Relaxed structures: amorphous Ti50La44Hf6 oxide

A learned potential made each cell by melting and quenching, and DFT then relaxed it at 0 K.

A cell of the glass, with its volume free (Hf2La16O64Ti18), relaxed in r2SCAN+rVV10:
100
Lattice="11.1327 0 0 0 11.1327 0 0 0 11.1327" pbc="T T T"
O 3.01 1.699 0.204
O 9.602 1.757 0.201
O 5.786 8.694 0.506
O 10.582 5.155 0.612
O 8.096 9.99 0.579
O 2.569 9.206 0.651
O 6.441 1.295 0.756
La 0.485 2.983 0.84
Ti 2.389 10.993 0.799
Ti 7.995 2.257 0.913
Ti 8.845 5.478 0.949
O 4.601 3.996 1.244
Hf 7.603 8.201 1.233
O 10.794 8.391 1.345
La 10.16 10.681 1.402
O 2.388 5.707 1.464
O 7.977 3.982 1.698
Ti 3.971 2.296 1.776
O 3.937 0.162 2.006
La 4.003 7.848 2.035
O 1.309 0.107 2.2
O 8.886 6.659 2.258
O 8.433 1.178 2.437
O 2.399 3.038 2.414
O 6.297 6.937 2.599
La 6.269 0.022 2.885
Ti 2.555 4.867 3.109
O 7.686 9.121 3.134
O 5.187 2.25 3.165
O 10.517 2.663 3.333
La 6.183 4.418 3.286
La 10.902 7.609 3.464
O 3.937 5.882 3.702
O 2.176 8.394 3.681
O 10.292 9.986 3.805
O 5.286 9.019 3.938
O 1.075 5.49 3.956
Ti 9.029 1.863 4.122
La 2.684 10.708 4.094
Ti 6.793 7.7 4.163
O 7.829 3.07 4.55
O 7.897 0.324 4.722
O 2.799 3.709 4.812
Ti 8.829 9.78 4.845
O 8.863 7.831 4.862
O 7.149 5.943 4.973
O 5.044 0.122 5.204
O 1.295 0.912 5.35
La 0.525 3.328 5.265
O 5.45 4.021 5.611
La 2.671 7.07 5.609
O 5.321 7.445 5.739
O 9.939 1.71 5.925
O 3.205 9.402 6.107
Hf 5.305 9.497 6.079
La 6.392 1.798 6.191
O 0.331 7.167 6.214
O 7.296 9.338 6.29
Ti 3.671 3.816 6.355
Ti 5.811 5.753 6.362
O 9.689 10.27 6.393
Ti 0.04 0.324 6.479
La 9.034 6.251 6.649
O 4.065 5.566 7.033
O 4.094 2.236 7.066
O 10.414 4.303 7.24
O 1.952 3.886 7.378
O 0.909 9.837 7.383
O 6.912 6.105 7.73
O 7.235 3.275 7.8
Ti 0.246 8.008 7.873
O 9.566 8.135 7.872
Ti 8.38 9.877 7.936
O 0.53 1.182 8.025
Ti 2.921 9.446 7.97
O 7.442 0.374 8.091
O 2.374 7.774 8.134
O 4.816 9.388 8.144
Ti 0.616 4.566 8.506
La 9.32 2.155 8.693
O 0.252 6.319 8.921
La 2.773 2.036 9.006
O 9.753 10.84 9.015
O 7.357 9.031 9.14
O 2.588 10.795 9.208
Ti 6.25 3.341 9.321
Ti 0.453 10.673 9.275
O 5.261 1.861 9.416
La 5.808 7.222 9.531
O 0.055 3.28 9.626
O 0.389 8.912 9.678
O 5.161 4.79 9.777
O 2.284 4.391 10.126
La 6.181 10.814 10.148
O 7.744 3.178 10.327
O 0.735 0.403 10.875
O 3.861 6.804 10.856
Ti 3.711 5.016 11.008
O 7.779 6.612 11.019
La 1.056 7.193 11.064

A cell of the glass, with its volume free (Hf2La16O64Ti18), relaxed in r2SCAN+rVV10:
100
Lattice="11.0216 0 0 0 11.0216 0 0 0 11.0216" pbc="T T T"
Ti 7.281 1.232 0.064
O 7.486 3.063 0.103
O 5.949 5.112 0.246
O 0.097 10.697 0.174
O 8.925 5.203 0.324
O 7.018 10.293 0.254
O 10.759 2.865 0.518
Ti 10.135 1.165 0.62
O 0.44 7.169 0.624
O 2.357 9.459 0.648
O 2.34 4.739 0.709
La 2.87 7.174 0.794
O 2.536 1.108 1.021
O 6.096 7.404 1.103
O 8.715 8.36 1.088
O 5.598 1.353 1.32
Ti 7.022 9.031 1.556
Ti 1.417 10.744 1.601
O 8.61 1.218 1.685
O 4.865 9.544 1.719
Ti 10.301 7.896 1.846
Ti 5.986 5.557 2.047
La 8.705 3.77 2.197
O 0.145 1.035 2.348
La 1.752 3.065 2.335
O 4.316 6.032 2.494
O 0.038 9.378 2.627
O 6.137 3.646 2.652
O 7.57 5.898 2.782
Ti 5.612 1.92 3.019
O 2.727 7.941 3.209
Ti 4 9.496 3.237
O 7.478 9.633 3.177
O 10.834 3.878 3.326
O 10.361 6.89 3.299
O 2.353 10.602 3.357
O 3.915 2.531 3.702
La 9.566 10.998 3.785
O 4.772 0.104 4.076
O 7.147 1.482 4.121
Ti 3.816 6.696 4.297
O 4.988 8.345 4.315
O 2.795 4.975 4.385
O 1.405 2.266 4.699
O 8.586 4.101 4.691
La 8.525 6.649 4.732
La 0.881 8.346 4.792
Hf 2.97 0.889 4.856
Ti 10.836 3.185 5.012
O 5.165 5.55 5.013
Ti 4.073 3.952 5.192
O 9.217 8.841 5.226
O 9.62 1.861 5.32
Ti 7.642 2.744 5.405
La 6.541 9.934 5.396
O 0.137 10.506 5.632
O 5.924 3.324 5.898
O 3.014 7.275 5.901
O 10.663 6.379 6.069
O 2.834 10.342 6.085
O 3.84 2.054 6.323
O 10.848 3.885 6.762
O 8.137 5.717 6.842
O 3.487 4.379 6.946
Ti 9.799 9.535 6.888
O 8.394 10.678 6.932
O 6.146 8.219 7.031
O 7.647 2.121 7.16
O 0.901 8.678 7.243
La 5.901 5.642 7.324
Ti 1.372 10.645 7.346
O 5.546 10.953 7.327
O 1.305 1.557 7.378
Ti 9.82 5.416 7.399
La 1.809 6.093 7.557
Hf 5.647 1.947 7.713
La 3.942 8.83 7.66
Ti 2.604 2.753 7.772
La 9.793 1.813 7.964
O 9.243 8.59 8.335
O 10.747 10.727 8.254
O 10.752 6.26 8.735
O 6.055 3.762 8.78
O 2.477 10.316 8.804
O 3.83 2.036 8.933
O 9.169 4.076 8.931
La 7.274 9.704 8.852
O 1.911 3.973 8.965
O 4.473 6.077 9.356
O 7.236 6.412 9.377
O 2.228 7.381 9.424
O 6.21 1.052 9.591
La 0.364 8.756 9.66
O 5.214 8.682 9.807
O 8.923 0.974 10.126
Ti 7.8 4.568 10.071
Ti 5.809 6.929 10.301
La 4.143 3.91 10.351
La 0.179 4.933 10.559
La 4.133 10.884 10.775

A cell of the glass, with its volume free (Hf2La16O64Ti18), relaxed in r2SCAN+rVV10:
100
Lattice="11.2568 0 0 0 11.2568 0 0 0 11.2568" pbc="T T T"
O 11.008 2.986 0.177
O 7.523 1.672 0.264
O 4.311 0.426 0.481
O 5.304 3.975 0.625
O 10.174 9.434 0.638
La 10.298 0.584 1.033
Ti 1.28 4.151 0.973
Ti 0.759 8.922 1.029
O 1.214 10.803 0.95
La 8.048 3.869 1.305
O 5.258 8.284 1.281
O 2.442 2.872 1.358
O 2.535 5.652 1.406
Ti 3.555 7.287 1.534
La 6.242 10.553 1.583
O 7.974 7.774 1.81
O 2.345 8.472 2.008
O 10.927 7.687 2.065
O 8.614 10.596 2.285
O 9.638 2.369 2.403
O 6.638 5.474 2.412
Ti 9.357 8.836 2.377
O 0.268 4.478 2.478
La 2.606 0.721 2.685
La 4.149 4.308 2.722
Ti 6.371 7.285 2.791
O 4.433 6.778 3.119
O 4.22 10.382 3.245
O 7.124 3.071 3.335
O 0.082 0.143 3.435
O 4.174 2.17 3.572
Ti 10.492 3.346 3.604
O 9.149 4.721 3.579
O 6.548 0.352 3.829
O 6.454 9.017 3.763
La 11.246 6.557 4.035
O 9.592 8.906 4.136
O 1.136 2.54 4.183
Ti 7.371 4.856 4.312
O 2.503 4.943 4.466
O 7 6.685 4.489
Hf 5.873 2.134 4.575
Ti 5.31 10.209 4.596
La 8.806 11.127 4.584
O 5.601 4.21 4.942
Ti 0.463 0.857 5.019
O 10.016 2.012 5.011
O 1.59 7.774 5.07
O 2.185 0.134 5.288
O 11.128 4.445 5.44
Ti 1.571 3.863 5.554
La 3.635 6.781 5.563
O 4.909 0.579 5.777
O 4.754 9.087 6.048
O 8.039 4.738 6.099
O 10.162 7.231 6.095
O 10.745 11.055 6.169
O 7.094 1.965 6.316
La 7.195 7.875 6.543
O 7.284 10.39 6.464
La 0.763 9.101 6.652
O 1.697 2.335 6.828
La 9.52 3.169 6.904
O 5.503 6.351 6.923
Hf 3.145 0.793 6.958
Ti 6.327 0.45 7.19
O 2.298 4.85 7.175
O 4.277 2.666 7.274
La 6.063 4.3 7.365
O 2.962 7.883 7.612
Ti 10.154 6.56 7.726
O 2.346 10.451 7.903
Ti 4.243 9.187 7.977
O 4.73 11.137 8.135
Ti 2.886 3.406 8.218
O 10.595 4.813 8.247
O 8.56 7.153 8.378
O 0.108 7.6 8.512
O 5.825 8.44 8.524
O 6.857 1.132 8.85
O 2.807 1.774 9.199
O 9.274 2.88 9.299
O 3.965 4.44 9.358
La 2.208 6.641 9.44
O 6.533 4.062 9.657
Ti 8.339 1.413 9.895
O 3.937 9.115 9.912
O 9.548 0.195 10.062
Ti 10.497 4.199 10.121
La 2.515 10.856 10.267
La 5.074 2.058 10.36
O 1.041 4.838 10.402
Ti 5.398 5.185 10.546
Ti 5.573 8.226 10.458
O 6.634 6.63 10.575
La 8.792 7.719 10.646
O 1.353 8.469 10.718
O 6.944 9.341 10.839
O 4.142 6.705 10.906
O 9.43 5.334 11

A cell of the glass, with its volume free (Hf2La16O64Ti18), relaxed in r2SCAN+rVV10:
100
Lattice="11.1648 0 0 0 11.1648 0 0 0 11.1648" pbc="T T T"
O 9.786 1.754 0.586
O 5.337 6.66 0.744
O 9.997 9.751 0.656
Hf 5.901 8.66 0.768
O 6.588 1.944 1.189
O 3.774 2.893 1.181
O 2.685 7.971 1.347
O 6.518 10.524 1.416
O 0.98 2.686 1.476
O 9.576 6.174 1.48
La 5.943 4.147 1.653
O 3.881 0.117 1.764
O 3.09 5.228 1.868
La 0.728 6.59 1.915
O 7.453 8.329 2.018
Ti 10.65 1.762 2.149
Ti 5.429 0.857 2.162
Ti 2.314 3.555 2.396
Ti 10.437 9.902 2.379
O 0.432 0.209 2.458
Ti 4.163 6.792 2.477
O 4.784 8.578 2.493
O 8.891 0.106 2.732
O 0.585 8.72 2.802
Ti 7.639 9.924 3.045
O 7.51 4.315 3.226
La 2.75 9.7 3.223
La 8.09 6.524 3.316
O 5.29 2.394 3.412
O 9.958 2.803 3.458
O 1.008 4.721 3.508
O 5.445 6.039 3.492
O 6.323 0.06 3.717
O 2.696 7.048 3.703
O 9.278 8.924 3.652
O 2.704 2.55 3.818
La 7.632 2.302 4.298
Ti 1.95 5.792 4.859
O 7.259 9.199 4.879
Ti 4.21 2.563 4.986
Ti 10.867 3.457 5.001
O 3.275 4.686 5.258
O 1.619 9.975 5.302
O 4.369 0.741 5.439
O 4.411 9.072 5.509
Hf 5.815 10.439 5.573
O 0.416 2.016 5.659
O 7.899 6.543 5.652
O 10.343 7.513 5.725
Ti 8.959 8.735 5.693
O 5.755 3.297 5.792
O 9.312 3.468 5.998
O 0.471 4.906 5.959
La 5.71 5.614 5.973
O 1.791 7.259 6.098
O 10.067 10.078 6.143
O 7.329 0.931 6.218
Ti 0.584 8.755 6.162
La 2.025 0.56 6.811
O 3.467 2.449 6.924
La 9.439 5.707 7.294
La 9.529 1.226 7.355
La 3.464 8.25 7.435
La 2.104 4.118 7.514
O 3.957 5.716 7.582
O 8.543 8.462 7.641
O 6.203 10.256 7.598
La 5.647 1.623 7.826
O 0.967 9.197 7.849
O 7.034 4.848 8.12
O 5.782 7.544 8.099
O 3.631 10.681 8.247
O 0.595 1.799 8.289
Ti 6.945 8.857 8.45
O 0.584 5.892 8.454
O 7.711 1.986 8.975
O 9.766 0.001 9.325
O 9.449 4.127 9.252
Ti 7.704 3.783 9.422
La 5.044 5.859 9.584
La 10.24 8.883 9.619
O 2.953 7.162 9.675
O 9.257 6.737 9.79
O 2.902 1.542 9.919
O 5.326 3.475 9.934
O 2.708 4.467 9.939
O 5.452 0.564 10.048
Ti 1.367 5.968 9.977
Ti 3.854 10.974 10.007
O 7.213 9.094 10.247
La 0.528 1.097 10.411
Ti 3.684 3.015 10.574
O 4.329 9.214 10.626
O 1.904 10.271 10.574
O 0.768 7.63 10.778
Ti 2.475 8.548 10.872
La 7.911 0.46 10.99
Ti 9.48 5.436 10.958
O 7.673 4.655 11.083
O 0.221 5.082 11.121

A cell of the glass, with its volume free (Hf2La16O64Ti18), relaxed in r2SCAN+rVV10:
100
Lattice="11.2457 0 0 0 11.2457 0 0 0 11.2457" pbc="T T T"
Ti 2.76 4.733 0.219
Hf 10.763 5.727 0.239
O 8.592 5.843 0.208
Ti 4.83 7.659 0.241
O 5.462 9.569 0.423
O 10.183 7.756 0.505
O 7.436 0.262 0.556
O 1.513 6.137 0.672
O 1.641 0.905 0.91
La 4.132 1.841 1.243
O 7.754 8.617 1.344
O 6.471 2.787 1.549
O 1.1 9.53 1.508
La 0.12 2.599 1.57
O 2.441 3.63 1.639
Ti 6.605 10.221 1.65
O 9.076 2.394 1.888
O 4.746 7.339 2
O 10.699 5.005 2.165
La 9.952 9.456 2.151
Ti 7.56 1.476 2.268
O 5.674 0.51 2.415
Ti 1.699 10.969 2.378
O 3.443 10.31 2.572
La 2.46 7.841 2.766
O 8.201 10.892 2.854
O 11.226 0.432 3.044
O 2.664 1.497 3.453
O 0.182 7.325 3.607
O 5.962 9.641 3.579
Ti 0.304 5.351 3.711
O 0.475 3.347 3.89
O 2.123 5.31 3.908
Ti 4.619 10.881 3.891
O 4.376 3.701 3.986
O 8.534 7.689 4.021
O 7.525 1.923 4.12
Ti 2.45 3.183 4.074
La 6.254 7.378 4.162
O 1.437 9.863 4.18
Ti 5.912 2.955 4.637
O 7.245 4.523 4.74
O 10.069 9.655 4.739
La 9.415 3.144 4.838
O 3.458 7.669 4.777
Ti 0.091 10.973 4.785
O 5.218 1.203 4.883
Ti 10.1 7.591 4.914
O 10.278 5.499 5.075
La 7.803 10.677 5.221
O 3.944 10.456 5.544
O 10.124 1.028 5.698
O 2.455 3.103 5.916
La 3.419 5.654 5.974
O 6.791 8.825 6.038
O 5.658 6.129 6.167
O 1.145 0.054 6.357
O 5.835 3.205 6.443
La 2.39 9.093 6.438
Ti 7.009 4.898 6.567
O 10.607 7.709 6.618
La 3.848 1.143 6.904
O 8.413 3.55 6.97
O 7.554 0.712 7.268
Ti 11.239 1.287 7.276
O 11.103 3.201 7.271
O 7.986 6.249 7.272
O 1.416 5.576 7.413
La 10.196 5.617 7.599
O 3.676 7.471 7.648
Ti 7.241 2.34 7.895
La 6.167 7.827 7.911
Hf 1.7 3.669 8.044
O 3.696 4.128 8.017
O 1.731 1.655 8.341
O 3.332 10.451 8.375
O 10.504 0.433 8.601
O 5.401 1.93 8.662
O 6.557 4.366 8.787
O 6.112 10.007 9.046
Ti 4.965 3.614 9.178
O 0.852 8.98 9.21
La 2.191 6.98 9.355
O 8.081 2.107 9.481
O 10.97 6.592 9.626
O 8.698 8.439 9.581
La 8.259 11.025 9.607
Ti 4.495 10.221 9.864
O 1.746 4.302 9.993
La 1.424 11.134 9.982
Ti 10.525 8.584 10.087
O 6.374 7.237 10.5
O 3.54 8.667 10.489
O 3.849 0.434 10.668
O 4.337 3.581 10.898
O 3.91 6.127 10.864
O 10.304 10.221 10.883
O 10.344 3.84 10.992
La 7.964 3.637 11.2
Ti 8.051 7.544 11.15
